Relaxed crystal structures

Gd(OH)Se (P21/m), relaxed in r2SCAN+rVV10:
{"group": "P2_1/m", "cell": {"a": 5.743, "b": 4.037, "c": 6.472, "beta": 114.35}, "sites": [["Gd", "2e", 0.1485, 0.25, 0.2817], ["O", "2e", 0.8284, 0.25, 0.9054], ["H", "2e", 0.6554, 0.25, 0.8973], ["Se", "2e", 0.6849, 0.25, 0.3507]]}

MgSeO3·H2O (Pmn21), relaxed in r2SCAN+rVV10:
{"group": "Pmn2_1", "cell": {"a": 5.671, "b": 7.124, "c": 4.717}, "sites": [["Mg", "2a", 0, 0.9713, 0], ["Se", "2a", 0, 0.2722, 0.418], ["O", "2a", 0, 0.2124, 0.7598], ["O", "4b", 0.2237, 0.1376, 0.2753], ["O", "2a", 0, 0.7533, 0.2939], ["H", "4b", 0.1357, 0.7616, 0.4204]]}

MgSeO4·H2O (C2/c), relaxed in r2SCAN+rVV10:
{"group": "C2/c", "cell": {"a": 6.927, "b": 8.088, "c": 7.597, "beta": 117.26}, "sites": [["Mg", "4b", 0, 0.5, 0], ["Se", "4e", 0, 0.1641, 0.25], ["O", "8f", 0.1855, 0.0504, 0.4214], ["O", "8f", 0.1186, 0.2823, 0.1506], ["O", "4e", 0, 0.6266, 0.25], ["H", "8f", 0.1289, 0.6999, 0.2983]]}

SrSe·2H2O (P4mm), relaxed in r2SCAN+rVV10:
{"group": "P4mm", "cell": {"a": 4.293, "c": 5.24}, "sites": [["Sr", "1a", 0, 0, 0], ["Se", "1b", 0.5, 0.5, 0.7627], ["O", "2c", 0.5, 0, 0.3], ["H", "4f", 0.5, 0.1754, 0.4237]]}

CaSe·2H2O (P4mm), relaxed in r2SCAN+rVV10:
{"group": "P4mm", "cell": {"a": 4.132, "c": 5.146}, "sites": [["Ca", "1a", 0, 0, 0], ["Se", "1b", 0.5, 0.5, 0.7561], ["O", "2c", 0.5, 0, 0.278], ["H", "4f", 0.5, 0.1803, 0.4061]]}

Y(OH)Se (P21/m), no spin, relaxed in r2SCAN+rVV10:
{"group": "P2_1/m", "cell": {"a": 5.692, "b": 3.987, "c": 6.403, "beta": 114.4}, "sites": [["Y", "2e", 0.1471, 0.25, 0.2798], ["O", "2e", 0.8305, 0.25, 0.9043], ["H", "2e", 0.6554, 0.25, 0.8948], ["Se", "2e", 0.6848, 0.25, 0.3502]]}

Lu(OH)Se·H2O (Pmm2), relaxed in r2SCAN+rVV10:
{"group": "Pmm2", "cell": {"a": 3.721, "b": 3.868, "c": 5.442}, "sites": [["Lu", "1a", 0, 0, 0], ["Se", "1d", 0.5, 0.5, 0.7465], ["O", "1c", 0.5, 0, 0.2127], ["H", "1c", 0.5, 0, 0.3908], ["O", "1b", 0, 0.5, 0.2599], ["H", "2f", 0.2078, 0.5, 0.3739]]}
